Relaxed structures from a DFT study of F on O's site in amorphous In-Ga oxide (In:Ga = 2:1)

They can include metastable forms and reference structures, such as a clean host or a free molecule. Learned potentials proposed many of the starting structures, and made any amorphous part.

A periodic cell (FGa24In48O107, charge +1), relaxed in r2SCAN:
180
Lattice="13.1928 0 0 0 13.1928 0 0 0 13.1928" pbc="T T T"
O 9.297 3.26 0.124
In 1.265 6.933 0.121
O 12.45 8.065 0.101
O 4.547 10.472 0.085
O 3.962 2.773 0.243
In 11.329 12.206 0.285
In 4.717 7.144 0.381
In 8.325 9.237 0.357
Ga 0.309 1.701 0.466
O 6.617 2.615 0.617
In 3.21 11.961 0.661
In 8.08 12.328 0.726
O 9.616 0.532 0.818
In 0.541 9.709 0.803
Ga 10.948 7.082 0.882
O 6.638 8.03 0.87
O 1.726 0.324 1.094
Ga 10.721 4.214 1.206
Ga 5.231 3.664 1.326
O 5.507 5.412 1.283
In 7.5 6.101 1.318
O 4.606 0.274 1.423
O 12.32 0.671 1.54
O 1.406 2.946 1.476
O 7.195 10.697 1.62
O 9.642 5.807 1.661
In 8.368 2.14 1.804
O 3.849 8.235 1.86
In 5.346 9.674 1.869
O 1.881 10.884 1.912
O 12.164 10.952 1.851
O 12.228 5.127 2.097
O 1.075 7.791 2.107
In 3.054 1.644 2.204
O 9.143 8.919 2.247
O 10.327 2.804 2.372
O 7.381 0.276 2.462
Ga 0.424 4.031 2.587
O 11.34 7.691 2.631
In 0.509 12.556 2.66
O 4.326 11.325 2.843
O 4.334 3.204 2.902
In 10.889 9.791 3.022
Ga 5.628 12.739 2.966
Ga 11.434 1.565 3.193
O 7.348 3.167 3.325
O 7.433 6.393 3.34
O 1.533 5.225 3.454
In 12.963 6.732 3.569
In 2.698 7.735 3.558
O 12.78 2.821 3.695
In 9.59 6.488 3.681
In 7.965 9.837 3.763
Ga 2.746 10.881 3.815
O 9.497 11.283 3.81
O 6.017 8.941 3.857
O 2.144 0.822 3.952
O 4.858 0.865 4.034
O 4.211 6.39 4.061
Ga 5.93 7.039 4.132
O 12.395 0.213 4.19
Ga 5.797 2.504 4.232
O 6.611 11.712 4.3
O 9.811 1.37 4.399
O 1.055 11.404 4.351
In 8.37 12.952 4.434
In 3.312 4.532 4.466
O 9.552 4.555 4.459
Ga 8.604 2.967 4.746
O 3.209 9.372 4.761
O 9.089 8.116 4.898
O 11.855 9.651 4.853
O 11.457 6.431 5.113
O 1.079 7.488 5.069
In 0.616 1.834 5.231
O 5.208 3.916 5.238
Ga 3.454 0.395 5.265
O 7.155 1.612 5.298
In 5.432 10.398 5.473
In 12.45 11.544 5.451
O 3.591 11.757 5.472
O 2.298 3.159 5.67
In 11.034 4.449 5.855
O 6.368 6.91 5.947
O 7.45 9.716 6.113
In 10.825 8.321 6.162
O 12.117 2.634 6.349
Ga 7.84 7.915 6.355
O 9.289 3.022 6.501
In 10.384 1.134 6.554
O 8.707 12.919 6.583
O 4.337 1.169 6.696
O 1.669 0.802 6.813
Ga 0.841 7.742 6.819
In 5.521 5.1 6.853
In 2.537 10.57 6.944
O 11.827 12.9 6.895
In 6.41 0.682 7.004
O 3.604 6.024 6.992
Ga 2.916 2.307 7.274
O 4.568 9.705 7.255
O 10.393 10.143 7.292
O 0.485 10.994 7.261
O 6.302 11.808 7.323
O 9.22 7.526 7.515
In 8.448 11.038 7.508
F 0.826 5.996 7.724
O 12.393 8.072 7.661
O 7.214 4.737 7.926
O 11.256 4.848 7.86
In 4.123 7.791 7.941
O 2.073 8.63 7.89
O 4.182 3.627 7.973
In 0.355 12.976 8.14
In 12.249 3.094 8.448
O 1.439 3.211 8.397
In 8.605 3.219 8.475
In 12.022 10.144 8.543
O 10.298 1.888 8.62
In 2.578 4.972 8.571
Ga 5.121 11.117 8.583
O 3.356 11.733 8.555
O 7.03 1.76 8.669
O 5.936 7.166 8.723
In 12.201 6.164 9.103
Ga 9.283 8.211 9.228
O 8.066 9.712 9.176
O 12.799 1.347 9.367
Ga 7.037 5.708 9.489
O 3.386 1.457 9.564
O 12.067 11.988 9.612
O 3.057 6.817 9.695
In 4.875 2.987 9.799
O 8.935 12.279 9.851
O 5.559 12.534 9.897
In 10.709 0.398 10.005
O 4.961 9.931 10.024
Ga 3.446 12.859 10.043
O 10.588 7.037 10.079
In 1.436 1.953 10.156
O 12.49 4.284 10.235
O 8.505 4.448 10.215
O 10.428 9.606 10.241
O 0.207 9.811 10.177
O 1.481 12.763 10.17
O 8.029 7.16 10.259
In 1.722 8.355 10.335
In 7.363 0.488 10.372
O 5.65 4.88 10.441
In 6.399 8.496 10.365
O 3.118 4.189 10.623
O 0.088 7.106 10.601
Ga 8.946 10.673 10.815
Ga 0.227 11.582 10.864
Ga 4.14 5.905 10.998
O 8.997 1.659 11.205
O 6.111 2.122 11.19
In 11.731 8.398 11.372
In 9.362 6.05 11.555
O 5.091 7.397 11.577
O 7.4 9.956 11.714
In 5.531 11.219 11.663
O 11.444 0.474 11.95
In 7.654 3.432 11.944
O 3.834 12.807 11.915
Ga 12.421 4.367 12.038
O 1.165 2.272 12.109
O 1.816 8.733 12.428
O 6.79 12.854 12.373
O 7.696 5.426 12.599
O 13.078 11.279 12.607
Ga 10.269 1.765 12.664
In 2.4 3.901 12.678
O 11.075 5.486 12.743
O 3.18 5.922 12.739
In 5.23 1.123 12.81
O 9.813 7.887 12.756
O 9.548 11.095 12.763
O 0.679 5.039 12.901
O 11.899 2.921 13.153

A periodic cell (FGa24In48O107, charge +1), relaxed in HSE06:
180
Lattice="13.1928 0 0 0 13.1928 0 0 0 13.1928" pbc="T T T"
O 12.433 8.054 0.123
O 4.563 10.493 0.09
O 3.96 2.789 0.224
O 9.289 3.25 0.153
In 1.282 6.924 0.183
In 11.318 12.198 0.245
In 4.749 7.107 0.398
In 8.321 9.232 0.357
Ga 0.303 1.712 0.456
O 6.614 2.599 0.63
In 0.52 9.722 0.75
In 3.229 11.97 0.676
In 8.073 12.313 0.733
O 9.595 0.52 0.809
Ga 10.94 7.058 0.909
O 6.659 8.007 0.868
O 1.73 0.33 1.105
Ga 10.717 4.188 1.213
Ga 5.226 3.648 1.325
O 5.533 5.39 1.301
In 7.518 6.09 1.323
O 4.6 0.298 1.434
O 12.317 0.656 1.494
O 1.399 2.952 1.462
O 7.184 10.68 1.609
O 9.648 5.79 1.681
In 8.363 2.115 1.813
O 12.146 10.94 1.809
O 3.875 8.211 1.851
In 5.337 9.669 1.862
O 1.864 10.878 1.851
O 12.227 5.11 2.088
O 1.089 7.76 2.126
In 3.037 1.644 2.206
O 9.158 8.931 2.228
O 10.327 2.771 2.375
O 7.384 0.252 2.474
Ga 0.416 4.015 2.591
In 0.486 12.529 2.603
O 11.337 7.681 2.65
O 4.311 11.336 2.821
O 4.329 3.184 2.897
In 10.887 9.796 3.012
Ga 5.627 12.738 2.974
Ga 11.436 1.542 3.194
O 7.445 6.379 3.339
O 7.363 3.123 3.351
O 1.525 5.194 3.46
In 2.717 7.731 3.548
In 12.968 6.725 3.569
O 12.788 2.791 3.685
In 9.597 6.465 3.7
In 7.961 9.823 3.736
O 6.034 8.919 3.838
Ga 2.749 10.884 3.813
O 9.466 11.269 3.785
O 2.166 0.86 3.978
O 12.403 0.187 4.139
O 4.878 0.854 4.057
O 4.212 6.373 4.062
Ga 5.937 7.017 4.127
Ga 5.813 2.484 4.257
O 1.054 11.402 4.282
O 6.59 11.688 4.303
O 9.81 1.35 4.416
In 3.316 4.508 4.433
O 9.566 4.536 4.473
In 8.364 12.926 4.45
O 3.274 9.369 4.696
Ga 8.626 2.94 4.756
O 11.823 9.694 4.849
O 9.099 8.108 4.89
O 1.086 7.494 5.04
O 11.461 6.425 5.111
In 0.628 1.856 5.234
O 5.194 3.899 5.239
Ga 3.462 0.392 5.27
O 7.159 1.588 5.334
In 5.413 10.356 5.448
In 12.488 11.562 5.426
O 3.565 11.75 5.481
O 2.291 3.193 5.682
In 11.038 4.45 5.864
O 6.38 6.887 5.938
O 7.44 9.703 6.107
In 10.827 8.339 6.153
Ga 7.842 7.907 6.334
O 12.123 2.65 6.352
O 9.291 3.017 6.517
In 10.378 1.132 6.567
O 8.758 12.873 6.566
O 4.322 1.169 6.709
O 1.655 0.834 6.824
In 5.509 5.085 6.847
Ga 0.856 7.746 6.79
O 11.848 12.925 6.846
In 6.387 0.684 7.027
O 3.63 6.032 7.042
In 2.556 10.609 7.011
O 0.504 11.036 7.227
Ga 2.909 2.333 7.269
O 4.581 9.727 7.259
O 10.411 10.115 7.334
O 6.341 11.825 7.355
O 9.215 7.536 7.502
In 8.46 11.01 7.48
O 12.407 8.082 7.624
F 0.842 6.021 7.738
O 11.283 4.859 7.847
O 2.103 8.645 7.805
O 7.181 4.728 7.939
O 4.177 3.623 7.998
In 4.119 7.813 7.952
In 0.333 13 8.117
O 1.447 3.222 8.424
In 12.249 3.109 8.453
In 8.586 3.21 8.479
In 12.07 10.131 8.54
O 10.297 1.888 8.629
In 2.58 4.983 8.58
Ga 5.155 11.135 8.597
O 3.394 11.753 8.585
O 7.081 1.72 8.667
O 5.918 7.198 8.744
In 12.175 6.188 9.089
Ga 9.269 8.209 9.216
O 8.105 9.73 9.184
O 12.792 1.361 9.354
Ga 7.006 5.715 9.488
O 3.395 1.483 9.629
O 12.082 11.995 9.582
O 3.019 6.861 9.712
In 4.824 3.035 9.857
O 8.952 12.299 9.915
O 5.569 12.552 9.923
In 10.714 0.39 9.992
O 0.386 9.911 10.041
O 5.01 9.956 10.035
O 10.538 7.011 10.068
Ga 3.47 12.883 10.065
In 1.425 1.928 10.155
O 12.461 4.32 10.228
O 8.471 4.441 10.213
O 1.495 12.812 10.16
O 8.009 7.159 10.257
O 10.462 9.598 10.267
In 7.365 0.497 10.389
O 5.611 4.921 10.442
In 1.691 8.359 10.381
In 6.394 8.494 10.393
O 3.098 4.242 10.63
O 0 7.2 10.562
Ga 8.964 10.669 10.816
Ga 0.26 11.6 10.824
Ga 4.11 5.948 11.009
O 8.963 1.691 11.228
O 6.097 2.14 11.191
In 11.615 8.325 11.435
In 9.331 6.023 11.544
O 5.071 7.422 11.601
O 7.415 9.95 11.716
In 5.548 11.229 11.674
O 11.409 0.479 11.933
O 3.843 12.809 11.935
In 7.661 3.41 11.956
Ga 12.405 4.382 12.034
O 1.153 2.288 12.098
O 6.787 12.862 12.392
O 1.78 8.708 12.452
O 13.043 11.262 12.546
O 7.699 5.396 12.613
Ga 10.248 1.759 12.668
In 2.388 3.908 12.672
O 11.052 5.488 12.734
In 5.228 1.128 12.813
O 3.183 5.922 12.77
O 9.799 7.857 12.768
O 9.544 11.085 12.78
O 0.683 5.068 12.85
O 11.888 2.931 13.143

A periodic cell (FGa24In48O107, charge -1), relaxed in r2SCAN:
180
Lattice="13.1928 0 0 0 13.1928 0 0 0 13.1928" pbc="T T T"
O 11.913 2.946 0.054
In 1.24 6.981 0.063
O 12.382 8.104 0.117
O 4.524 10.491 0.054
O 9.317 3.266 0.191
O 4 2.748 0.275
In 4.755 7.078 0.335
In 8.275 9.247 0.344
In 11.285 12.221 0.339
Ga 0.364 1.703 0.491
O 6.681 2.565 0.621
In 3.186 11.952 0.639
In 0.482 9.718 0.831
In 8.047 12.325 0.755
O 9.617 0.525 0.879
Ga 10.895 7.133 0.89
O 6.644 7.988 0.895
O 1.744 0.326 1.106
Ga 5.308 3.627 1.28
Ga 10.764 4.23 1.265
O 5.558 5.374 1.267
In 7.554 6.094 1.333
O 4.622 0.228 1.385
O 12.347 0.7 1.586
O 1.475 2.936 1.562
O 7.119 10.688 1.603
O 9.692 5.809 1.717
O 3.795 8.206 1.738
In 5.284 9.639 1.845
In 8.402 2.107 1.854
O 1.845 10.889 1.898
O 12.134 10.992 1.9
O 1.065 7.815 2.102
O 12.27 5.147 2.225
O 9.121 8.953 2.217
In 3.129 1.575 2.261
O 7.345 0.257 2.477
O 10.347 2.845 2.458
O 11.319 7.761 2.616
Ga 0.505 4.072 2.653
In 0.524 12.545 2.682
O 4.272 11.303 2.807
O 4.491 3.127 2.868
In 10.84 9.836 3.05
Ga 5.601 12.68 2.975
Ga 11.476 1.574 3.229
O 1.713 5.256 3.424
O 7.526 6.262 3.37
O 7.524 3.123 3.453
In 2.746 7.637 3.491
In 12.962 6.863 3.554
O 12.845 2.833 3.74
In 7.909 9.826 3.739
O 4.333 6.34 3.841
In 9.661 6.449 3.773
O 6.023 8.854 3.794
Ga 2.725 10.818 3.814
O 9.419 11.292 3.783
O 2.118 0.763 3.959
O 4.771 0.835 3.977
Ga 6.018 6.972 4.11
O 12.439 0.206 4.227
Ga 5.915 2.403 4.282
In 3.551 4.471 4.268
O 6.543 11.616 4.292
O 9.864 1.311 4.384
O 1.037 11.327 4.351
In 8.306 12.935 4.472
O 3.317 9.287 4.627
Ga 8.926 3.051 4.702
O 9.95 4.57 4.65
O 9.011 8.113 4.891
O 11.803 9.736 4.886
O 11.484 6.683 5.107
O 1.103 7.478 5.124
O 5.341 3.875 5.205
Ga 3.43 0.346 5.293
O 7.064 1.327 5.267
In 0.615 1.741 5.26
In 5.344 10.267 5.463
In 12.486 11.586 5.514
O 3.539 11.694 5.47
O 2.423 3.145 5.573
In 11.744 4.615 5.744
O 6.327 6.828 5.932
O 7.351 9.652 6.118
In 10.722 8.418 6.179
O 12.077 2.488 6.343
Ga 7.763 7.862 6.366
O 9.098 2.806 6.503
In 1.505 4.865 6.542
In 10.333 1.074 6.585
O 8.721 12.838 6.593
O 4.33 1.114 6.696
O 3.442 5.958 6.666
O 1.707 0.766 6.802
Ga 0.705 7.961 6.82
In 5.389 5.021 6.903
O 11.84 12.906 6.989
In 6.376 0.651 7.068
In 2.53 10.677 7.076
O 4.488 9.658 7.295
O 10.282 10.195 7.309
O 0.466 11.059 7.33
O 6.264 11.768 7.314
Ga 2.974 2.272 7.401
O 9.161 7.543 7.519
In 8.332 10.996 7.496
O 12.285 8.234 7.662
O 4.283 3.532 7.948
O 7.167 4.768 7.919
O 11.367 4.842 7.857
In 3.91 7.652 7.872
O 1.994 8.755 7.874
F 0.866 6.378 8.031
O 1.372 3.334 8.085
In 0.385 13.064 8.259
In 12.15 3.002 8.408
In 8.552 3.251 8.424
In 11.917 10.239 8.539
O 3.416 11.893 8.54
Ga 5.113 11.143 8.618
O 7.122 1.702 8.668
O 10.287 1.893 8.678
O 5.806 7.13 8.652
In 12.26 6.073 9.23
Ga 9.222 8.197 9.235
O 7.97 9.697 9.177
O 3.142 1.544 9.484
O 12.957 1.454 9.475
Ga 6.925 5.707 9.48
O 3.039 7.027 9.725
O 11.984 12.02 9.68
In 4.698 3.069 9.871
O 8.924 12.285 9.914
O 5.649 12.533 9.899
O 4.895 9.972 10.048
In 10.66 0.417 10.081
In 1.396 2.732 10.122
O 10.57 6.998 10.064
O 1.421 12.482 10.131
Ga 3.228 12.961 10.063
O 8.457 4.432 10.215
O 7.952 7.146 10.234
O 10.318 9.571 10.247
O 0.011 9.734 10.219
O 12.678 4.18 10.32
In 1.635 8.377 10.329
In 6.289 8.488 10.289
In 7.356 0.505 10.384
O 5.529 4.923 10.443
O 3.006 4.105 10.788
O 0.054 7.054 10.77
Ga 8.866 10.663 10.812
Ga 3.977 5.942 10.899
Ga 0.119 11.508 10.909
O 6.058 2.159 11.164
O 8.989 1.658 11.286
In 11.677 8.402 11.37
In 9.326 6.039 11.528
O 5.095 7.351 11.552
In 5.51 11.253 11.639
O 7.347 9.94 11.712
O 3.799 12.854 11.866
O 11.432 0.499 12.012
In 7.678 3.393 11.953
O 1.178 2.303 12.138
Ga 12.452 4.378 12.129
O 1.728 8.815 12.426
O 6.785 12.872 12.393
O 7.713 5.387 12.622
Ga 10.284 1.784 12.735
O 11.067 5.487 12.749
O 3.132 5.959 12.723
O 9.747 7.863 12.747
O 12.99 11.267 12.652
In 5.219 1.113 12.78
In 2.409 3.911 12.846
O 9.505 11.102 12.8
O 0.663 5.044 13.075

A periodic cell (FGa24In48O107, charge -1), relaxed in HSE06:
180
Lattice="13.1928 0 0 0 13.1928 0 0 0 13.1928" pbc="T T T"
O 11.905 2.958 0.069
In 1.271 6.983 0.1
O 12.377 8.11 0.099
O 4.527 10.514 0.06
O 9.313 3.26 0.219
O 4.006 2.769 0.256
In 4.789 7.051 0.341
In 8.276 9.246 0.343
In 11.262 12.219 0.32
Ga 0.364 1.72 0.502
O 6.683 2.564 0.632
In 3.193 11.968 0.647
In 0.462 9.729 0.785
In 8.036 12.317 0.77
O 9.598 0.523 0.882
Ga 10.895 7.138 0.886
O 6.664 7.973 0.891
O 1.743 0.339 1.121
Ga 5.305 3.622 1.283
Ga 10.765 4.224 1.282
O 5.59 5.362 1.275
In 7.578 6.096 1.332
O 4.607 0.251 1.392
O 12.34 0.699 1.566
O 1.478 2.948 1.555
O 7.101 10.675 1.595
O 9.709 5.811 1.736
O 3.824 8.178 1.73
In 5.27 9.639 1.839
O 1.824 10.891 1.837
In 8.396 2.097 1.864
O 12.117 10.996 1.871
O 1.082 7.799 2.096
O 12.286 5.147 2.235
O 9.124 8.966 2.207
In 3.119 1.582 2.268
O 7.338 0.245 2.489
O 10.343 2.839 2.477
O 11.33 7.786 2.598
In 0.507 12.529 2.638
Ga 0.517 4.073 2.668
O 4.251 11.316 2.787
O 4.483 3.12 2.862
In 10.827 9.857 3.033
Ga 5.593 12.681 2.983
Ga 11.487 1.567 3.228
O 1.744 5.238 3.419
O 7.539 6.251 3.366
O 7.553 3.079 3.494
In 12.956 6.882 3.538
In 2.761 7.627 3.479
O 12.866 2.811 3.725
In 7.895 9.823 3.71
O 9.377 11.294 3.743
In 9.668 6.439 3.788
O 6.033 8.838 3.779
Ga 2.73 10.824 3.817
O 4.336 6.332 3.865
O 2.137 0.785 3.976
O 4.784 0.838 3.988
Ga 6.029 6.956 4.108
O 12.465 0.201 4.201
Ga 5.939 2.383 4.314
In 3.559 4.455 4.258
O 1.035 11.324 4.291
O 6.517 11.595 4.29
O 9.879 1.296 4.395
In 8.295 12.923 4.488
O 3.353 9.287 4.576
Ga 8.99 3.048 4.703
O 9.996 4.574 4.676
O 9.014 8.114 4.88
O 11.757 9.801 4.875
O 11.483 6.711 5.088
O 1.102 7.524 5.073
O 5.334 3.859 5.207
Ga 3.438 0.344 5.29
O 7.046 1.276 5.305
In 0.62 1.747 5.259
In 5.333 10.236 5.45
In 12.528 11.606 5.493
O 3.517 11.687 5.479
O 2.431 3.161 5.587
In 11.795 4.653 5.763
O 6.346 6.808 5.926
O 7.336 9.641 6.112
In 10.721 8.446 6.159
O 12.081 2.49 6.341
Ga 7.77 7.857 6.349
O 9.093 2.785 6.508
In 10.334 1.061 6.586
In 1.495 4.855 6.551
O 8.772 12.792 6.571
O 4.31 1.097 6.711
O 3.442 5.953 6.71
O 1.69 0.789 6.811
Ga 0.719 7.967 6.782
In 5.375 5.004 6.902
O 11.859 12.91 6.959
In 6.34 0.648 7.1
In 2.555 10.697 7.126
O 4.494 9.666 7.293
O 10.268 10.174 7.342
O 0.495 11.09 7.315
O 6.287 11.777 7.343
Ga 2.968 2.284 7.4
O 9.163 7.557 7.506
In 8.327 10.975 7.471
O 12.305 8.298 7.589
O 2.007 8.757 7.831
O 7.141 4.753 7.925
O 11.377 4.83 7.867
In 3.907 7.657 7.886
O 4.31 3.5 7.961
F 0.832 6.4 8.021
O 1.393 3.346 8.099
In 0.374 13.082 8.247
In 12.135 2.985 8.396
In 8.529 3.238 8.419
In 11.939 10.25 8.503
Ga 5.142 11.151 8.644
O 3.443 11.893 8.582
O 7.154 1.664 8.672
O 10.287 1.877 8.683
O 5.791 7.138 8.667
Ga 9.223 8.201 9.223
O 7.979 9.706 9.178
In 12.25 6.032 9.253
O 12.967 1.466 9.462
O 3.132 1.55 9.521
Ga 6.909 5.703 9.478
O 3.034 7.064 9.744
O 11.973 12.025 9.651
In 4.665 3.087 9.902
O 5.687 12.521 9.93
O 8.928 12.298 9.974
In 10.642 0.408 10.085
In 1.384 2.74 10.125
O 10.562 6.986 10.055
O 4.931 9.974 10.059
O 1.403 12.476 10.113
Ga 3.2 12.971 10.088
O 8.438 4.422 10.21
O 7.949 7.141 10.218
O 0.009 9.735 10.189
O 12.662 4.17 10.336
In 1.601 8.364 10.337
In 6.293 8.478 10.3
O 10.31 9.556 10.263
In 7.356 0.511 10.412
O 5.502 4.938 10.438
O 0.022 7.064 10.74
O 2.982 4.122 10.791
Ga 8.856 10.649 10.8
Ga 3.968 5.966 10.908
Ga 0.099 11.504 10.88
O 6.047 2.174 11.17
O 8.97 1.677 11.304
In 11.66 8.389 11.362
In 9.317 6.042 11.518
O 5.1 7.355 11.566
O 7.354 9.934 11.716
In 5.521 11.254 11.651
O 3.797 12.86 11.874
O 11.4 0.503 12.006
In 7.685 3.389 11.962
O 1.162 2.319 12.142
Ga 12.448 4.385 12.146
O 1.702 8.798 12.416
O 6.773 12.879 12.421
O 7.737 5.373 12.63
O 12.947 11.261 12.615
Ga 10.268 1.784 12.749
O 3.146 5.958 12.737
In 5.215 1.121 12.785
In 2.404 3.915 12.841
O 11.056 5.489 12.751
O 9.736 7.851 12.75
O 9.492 11.103 12.835
O 0.674 5.068 13.049
